Relaxed structures from a DFT study of HCOOH adsorbed on Mo(321)

They can include metastable forms and reference structures, such as a clean host or a free molecule. Learned potentials proposed many of the starting structures, and made any amorphous part.

A slab (CH2Mo66O2), relaxed in rev-vdW-DF2 with the first 30 atoms held:
71
Lattice="9.9571 0 0 -1.9914 11.1768 0 0 0 25" pbc="T T F"
Mo 0 0 6
Mo 7.966 1.863 6
Mo 5.974 3.726 6
Mo 3.983 5.588 6
Mo 1.991 7.451 6
Mo 0 9.314 6
Mo 2.987 0.532 6.841
Mo 0.996 2.395 6.841
Mo 8.961 4.258 6.841
Mo 6.97 6.121 6.841
Mo 4.978 7.983 6.841
Mo 2.987 9.846 6.841
Mo 5.974 1.065 7.683
Mo 3.983 2.927 7.683
Mo 1.991 4.79 7.683
Mo 0 6.653 7.683
Mo 7.966 8.516 7.683
Mo 5.974 10.379 7.683
Mo 8.961 1.597 8.525
Mo 6.97 3.46 8.525
Mo 4.978 5.322 8.525
Mo 2.987 7.185 8.525
Mo 0.996 9.048 8.525
Mo -0.996 10.911 8.525
Mo 3.983 0.266 9.366
Mo 1.991 2.129 9.366
Mo 0 3.992 9.366
Mo 7.966 5.854 9.366
Mo 5.974 7.717 9.366
Mo 3.983 9.58 9.366
Mo 6.997 0.788 10.209
Mo 4.996 2.65 10.204
Mo 3.003 4.513 10.21
Mo 1.015 6.38 10.219
Mo -0.975 8.245 10.213
Mo 6.989 10.106 10.217
Mo 0.048 1.31 11.079
Mo 8.009 3.173 11.071
Mo 6.016 5.022 11.077
Mo 4.023 6.887 11.082
Mo 2.029 8.754 11.066
Mo 0.038 10.62 11.071
Mo 3.024 1.847 11.913
Mo 1.033 3.707 11.899
Mo -0.964 5.573 11.895
Mo 7.002 7.409 11.922
Mo 5.015 9.297 11.9
Mo 3.023 11.132 11.898
Mo 6.032 2.308 12.735
Mo 4.007 4.235 12.724
Mo 1.989 6.112 12.75
Mo 8.013 0.511 12.774
Mo 0.009 7.98 12.786
Mo 7.995 9.831 12.761
Mo 0.997 1.119 13.504
Mo 8.942 2.963 13.494
Mo 6.912 4.716 13.54
Mo 4.933 6.734 13.542
Mo 2.957 8.514 13.498
Mo 0.978 10.403 13.485
Mo 4.028 1.576 14.23
Mo -0.063 5.319 14.197
Mo 7.95 7.17 14.221
Mo 5.952 9.03 14.221
Mo 3.944 10.873 14.231
Mo 2.057 3.444 14.286
O 5 4.881 14.664
C 4.11 3.945 15.283
H 2.995 5.551 15.605
H 4.694 3.365 16.027
O 3.06 4.631 15.988

A slab (CH2Mo66O2), relaxed in rev-vdW-DF2 with the first 30 atoms held:
71
Lattice="9.9571 0 0 -1.9914 11.1768 0 0 0 25" pbc="T T F"
Mo 0 0 6
Mo 7.966 1.863 6
Mo 5.974 3.726 6
Mo 3.983 5.588 6
Mo 1.991 7.451 6
Mo 0 9.314 6
Mo 2.987 0.532 6.841
Mo 0.996 2.395 6.841
Mo 8.961 4.258 6.841
Mo 6.97 6.121 6.841
Mo 4.978 7.983 6.841
Mo 2.987 9.846 6.841
Mo 5.974 1.065 7.683
Mo 3.983 2.927 7.683
Mo 1.991 4.79 7.683
Mo 0 6.653 7.683
Mo 7.966 8.516 7.683
Mo 5.974 10.379 7.683
Mo 8.961 1.597 8.525
Mo 6.97 3.46 8.525
Mo 4.978 5.322 8.525
Mo 2.987 7.185 8.525
Mo 0.996 9.048 8.525
Mo -0.996 10.911 8.525
Mo 3.983 0.266 9.366
Mo 1.991 2.129 9.366
Mo 0 3.992 9.366
Mo 7.966 5.854 9.366
Mo 5.974 7.717 9.366
Mo 3.983 9.58 9.366
Mo 6.985 0.79 10.218
Mo 5.001 2.659 10.21
Mo 3.009 4.526 10.213
Mo 1.02 6.383 10.219
Mo -0.972 8.245 10.215
Mo 6.991 10.109 10.222
Mo 0.039 1.301 11.069
Mo 8.007 3.16 11.071
Mo 6.013 5.024 11.068
Mo 4.028 6.899 11.069
Mo 2.039 8.757 11.067
Mo 0.041 10.62 11.071
Mo 3.002 1.864 11.86
Mo 1.034 3.713 11.901
Mo -0.96 5.565 11.901
Mo 7.007 7.434 11.9
Mo 5.009 9.313 11.926
Mo 2.997 11.17 11.87
Mo 7.971 0.5 12.796
Mo 5.972 2.344 12.777
Mo 3.998 4.24 12.763
Mo 2.02 6.105 12.77
Mo 0.032 7.964 12.763
Mo 7.998 9.823 12.772
Mo 1.002 1.102 13.466
Mo 8.918 2.948 13.479
Mo 6.936 4.804 13.471
Mo 4.959 6.669 13.482
Mo 2.977 8.555 13.477
Mo 1.004 10.395 13.451
Mo 1.973 3.445 14.212
Mo -0.036 5.293 14.216
Mo 7.955 7.15 14.223
Mo 6.003 8.984 14.234
Mo 4.029 1.586 14.289
Mo 4.001 10.893 14.38
C 4.901 0.67 16.202
H 5.663 2.52 16.173
O 6.142 0.167 16.326
O 4.781 2.119 16.356
H 4.125 0.226 16.843

A slab (CH2Mo66O2), relaxed in rev-vdW-DF2 with the first 30 atoms held:
71
Lattice="9.9571 0 0 -1.9914 11.1768 0 0 0 25" pbc="T T F"
Mo 0 0 6
Mo 7.966 1.863 6
Mo 5.974 3.726 6
Mo 3.983 5.588 6
Mo 1.991 7.451 6
Mo 0 9.314 6
Mo 2.987 0.532 6.841
Mo 0.996 2.395 6.841
Mo 8.961 4.258 6.841
Mo 6.97 6.121 6.841
Mo 4.978 7.983 6.841
Mo 2.987 9.846 6.841
Mo 5.974 1.065 7.683
Mo 3.983 2.927 7.683
Mo 1.991 4.79 7.683
Mo 0 6.653 7.683
Mo 7.966 8.516 7.683
Mo 5.974 10.379 7.683
Mo 8.961 1.597 8.525
Mo 6.97 3.46 8.525
Mo 4.978 5.322 8.525
Mo 2.987 7.185 8.525
Mo 0.996 9.048 8.525
Mo -0.996 10.911 8.525
Mo 3.983 0.266 9.366
Mo 1.991 2.129 9.366
Mo 0 3.992 9.366
Mo 7.966 5.854 9.366
Mo 5.974 7.717 9.366
Mo 3.983 9.58 9.366
Mo 6.993 0.799 10.212
Mo 5.002 2.657 10.217
Mo 3.009 4.519 10.217
Mo 1.018 6.382 10.22
Mo -0.979 8.239 10.22
Mo 6.991 10.103 10.215
Mo 0.039 1.299 11.071
Mo 8.01 3.169 11.068
Mo 6.019 5.031 11.065
Mo 4.023 6.894 11.071
Mo 2.03 8.753 11.069
Mo 0.041 10.614 11.066
Mo 3.022 1.84 11.901
Mo 1.028 3.707 11.906
Mo -0.963 5.577 11.914
Mo 6.983 7.443 11.899
Mo 4.997 9.307 11.856
Mo 3.025 11.164 11.896
Mo 7.981 0.5 12.762
Mo 6.002 2.381 12.769
Mo 4.008 4.24 12.766
Mo 2.021 6.105 12.768
Mo 0.022 7.961 12.78
Mo 7.968 9.809 12.772
Mo 0.963 1.078 13.478
Mo 8.937 2.944 13.485
Mo 6.947 4.814 13.477
Mo 4.98 6.681 13.462
Mo 3.003 8.549 13.468
Mo 0.959 10.397 13.472
Mo 3.947 1.568 14.215
Mo 1.979 3.423 14.222
Mo 0 5.28 14.227
Mo 3.962 10.904 14.211
Mo 7.943 7.148 14.325
Mo 6.008 9.045 14.356
H -1.131 9.04 15.978
C 7.047 8.164 16.212
O -1.453 8.155 16.28
O 6.469 9.379 16.275
H 6.694 7.413 16.934

A slab (CH2Mo66O2), relaxed in rev-vdW-DF2 with the first 30 atoms held:
71
Lattice="9.9571 0 0 -1.9914 11.1768 0 0 0 25" pbc="T T F"
Mo 0 0 6
Mo 7.966 1.863 6
Mo 5.974 3.726 6
Mo 3.983 5.588 6
Mo 1.991 7.451 6
Mo 0 9.314 6
Mo 2.987 0.532 6.841
Mo 0.996 2.395 6.841
Mo 8.961 4.258 6.841
Mo 6.97 6.121 6.841
Mo 4.978 7.983 6.841
Mo 2.987 9.846 6.841
Mo 5.974 1.065 7.683
Mo 3.983 2.927 7.683
Mo 1.991 4.79 7.683
Mo 0 6.653 7.683
Mo 7.966 8.516 7.683
Mo 5.974 10.379 7.683
Mo 8.961 1.597 8.525
Mo 6.97 3.46 8.525
Mo 4.978 5.322 8.525
Mo 2.987 7.185 8.525
Mo 0.996 9.048 8.525
Mo -0.996 10.911 8.525
Mo 3.983 0.266 9.366
Mo 1.991 2.129 9.366
Mo 0 3.992 9.366
Mo 7.966 5.854 9.366
Mo 5.974 7.717 9.366
Mo 3.983 9.58 9.366
Mo 6.993 0.793 10.219
Mo 5.001 2.657 10.216
Mo 3.008 4.518 10.213
Mo 1.004 6.378 10.209
Mo -0.977 8.241 10.22
Mo 6.991 10.093 10.221
Mo 3.993 6.9 10.992
Mo 0.037 1.301 11.069
Mo 7.995 3.186 11.083
Mo 6.014 5.036 11.088
Mo 2.035 8.759 11.065
Mo 0.043 10.622 11.068
Mo 3.03 1.841 11.899
Mo 1.034 3.696 11.903
Mo -0.956 5.563 11.906
Mo 7.001 7.412 11.93
Mo 5.005 9.286 11.898
Mo 3.039 11.16 11.906
Mo 2.026 6.107 12.749
Mo 8.002 0.503 12.773
Mo 6.008 2.398 12.781
Mo 4.01 4.251 12.755
Mo 0.057 7.978 12.767
Mo 7.973 9.811 12.783
Mo 0.966 1.068 13.478
Mo 8.934 2.972 13.495
Mo 4.911 6.658 13.489
Mo 2.996 8.543 13.474
Mo 0.969 10.421 13.485
Mo 6.954 4.755 13.622
Mo 3.95 1.582 14.214
Mo 1.976 3.425 14.209
Mo 0.019 5.329 14.226
Mo 8.053 7.142 14.224
Mo 3.999 10.876 14.228
Mo 5.968 9.065 14.29
C 5.626 6.58 15.602
O 6.303 5.267 15.735
O 6.594 7.612 15.754
H 4.894 6.648 16.424
H 6.959 5.286 16.466

A slab (CH2Mo66O2), relaxed in rev-vdW-DF2 with the first 30 atoms held:
71
Lattice="9.9571 0 0 -1.9914 11.1768 0 0 0 25" pbc="T T F"
Mo 0 0 6
Mo 7.966 1.863 6
Mo 5.974 3.726 6
Mo 3.983 5.588 6
Mo 1.991 7.451 6
Mo 0 9.314 6
Mo 2.987 0.532 6.841
Mo 0.996 2.395 6.841
Mo 8.961 4.258 6.841
Mo 6.97 6.121 6.841
Mo 4.978 7.983 6.841
Mo 2.987 9.846 6.841
Mo 5.974 1.065 7.683
Mo 3.983 2.927 7.683
Mo 1.991 4.79 7.683
Mo 0 6.653 7.683
Mo 7.966 8.516 7.683
Mo 5.974 10.379 7.683
Mo 8.961 1.597 8.525
Mo 6.97 3.46 8.525
Mo 4.978 5.322 8.525
Mo 2.987 7.185 8.525
Mo 0.996 9.048 8.525
Mo -0.996 10.911 8.525
Mo 3.983 0.266 9.366
Mo 1.991 2.129 9.366
Mo 0 3.992 9.366
Mo 7.966 5.854 9.366
Mo 5.974 7.717 9.366
Mo 3.983 9.58 9.366
Mo 6.99 0.792 10.212
Mo 4.996 2.658 10.212
Mo 3.007 4.51 10.228
Mo 1.018 6.383 10.221
Mo -0.971 8.245 10.217
Mo 6.99 10.107 10.21
Mo 0.032 1.307 11.04
Mo 8.01 3.173 11.067
Mo 6.014 5.036 11.071
Mo 4.015 6.89 11.071
Mo 2.023 8.767 11.082
Mo 0.045 10.63 11.085
Mo 3.028 1.85 11.913
Mo 1.025 3.696 11.911
Mo -0.945 5.577 11.909
Mo 7.009 7.428 11.9
Mo 5.009 9.285 11.902
Mo 3.028 11.156 11.896
Mo 7.986 0.514 12.748
Mo 6.036 2.388 12.757
Mo 3.989 4.231 12.798
Mo 2.018 6.09 12.785
Mo 0.021 7.988 12.783
Mo 7.98 9.829 12.754
Mo 0.91 1.021 13.512
Mo 8.954 2.982 13.456
Mo 6.935 4.834 13.489
Mo 4.94 6.657 13.483
Mo 2.952 8.556 13.485
Mo 0.95 10.45 13.565
Mo 4.071 1.551 14.234
Mo 0.014 5.296 14.238
Mo 7.934 7.17 14.217
Mo 5.951 9.011 14.205
Mo 3.977 10.912 14.223
Mo 1.976 3.458 14.282
C 2.068 0.652 15.556
O 0.62 0.834 15.728
O 2.648 1.904 15.765
H -1.8 11.121 15.752
H 0.422 11.079 16.289
